Relaxed structures from a DFT study of these cases:
- solid Cr(C5H4Me)2; molecular crystal, 4 formula units per primitive cell
- gaseous Cr(C5H4Me)2; 4 formula units per primitive cell

They can include metastable forms, forms that only their symmetry keeps from distorting, and reference structures, such as a clean host or a free molecule. Many lattices were held, and may come from another functional.

The crystal (CrC12H14, net moment 8 μB), relaxed in rev-vdW-DF2 with the lattice free:
{"group": "P2_1/c", "cell": {"a": 12.027, "b": 7.541, "c": 10.969, "beta": 103.89}, "sites": [["C", "4e", 0.0755, 0.246, 0.5308], ["C", "4e", 0.1409, 0.596, 0.7938], ["C", "4e", 0.1838, 0.198, 0.9971], ["C", "4e", 0.1956, 0.07, 0.9052], ["C", "4e", 0.243, 0.6458, 0.7457], ["C", "4e", 0.2455, 0.7277, 0.1495], ["C", "4e", 0.2957, 0.2386, 0.5559], ["C", "4e", 0.3149, 0.053, 0.9064], ["C", "4e", 0.3551, 0.572, 0.786], ["C", "4e", 0.3597, 0.7213, 0.13], ["C", "4e", 0.378, 0.1731, 0.0007], ["C", "4e", 0.4282, 0.6531, 0.7157], ["Cr", "4e", 0.2969, 0.52, 0.5867], ["H", "4e", 0.0106, 0.1479, 0.0143], ["H", "4e", 0.0369, 0.1307, 0.4738], ["H", "4e", 0.0605, 0.6304, 0.7258], ["H", "4e", 0.0922, 0.2066, 0.6304], ["H", "4e", 0.1259, 0.5067, 0.3469], ["H", "4e", 0.1405, 0.0471, 0.3142], ["H", "4e", 0.1423, 0.6676, 0.882], ["H", "4e", 0.1725, 0.6493, 0.0998], ["H", "4e", 0.3141, 0.1428, 0.6324], ["H", "4e", 0.3504, 0.5348, 0.3466], ["H", "4e", 0.3788, 0.0341, 0.355], ["H", "4e", 0.3891, 0.6349, 0.0646], ["H", "4e", 0.4702, 0.1946, 0.0247], ["H", "4e", 0.4811, 0.1272, 0.7736]]}

A free molecule (12 C, 1 Cr and 14 H atoms, net moment 2 μB), relaxed in rev-vdW-DF2:
27
pbc="F F F"
H 2.518 1.421 0.672
H 2.636 1.23 2.435
H 2.615 -0.207 1.39
H 2.188 0.226 -1.994
H 2.285 -1.402 -1.276
H 1.961 -1.212 -3.013
H -2.454 1.921 1.293
H -2.305 -0.578 2.395
H -2.831 0.557 -1.749
H -2.682 -1.942 -0.647
H 0.088 2.725 0.752
H 0.325 -1.262 2.51
H -0.317 1.262 -2.511
H -0.079 -2.725 -0.753
C 2.193 0.801 1.52
C 1.754 -0.785 -2.017
C -1.549 1.345 1.467
C -1.47 0.025 2.048
C -1.931 -0.039 -1.62
C -1.853 -1.358 -1.039
C -0.203 1.781 1.21
C -0.078 -0.322 2.137
C -0.607 0.319 -2.051
C -0.482 -1.784 -1.124
C 0.7 0.759 1.626
C 0.281 -0.755 -1.75
Cr -0.704 -0.003 0.088
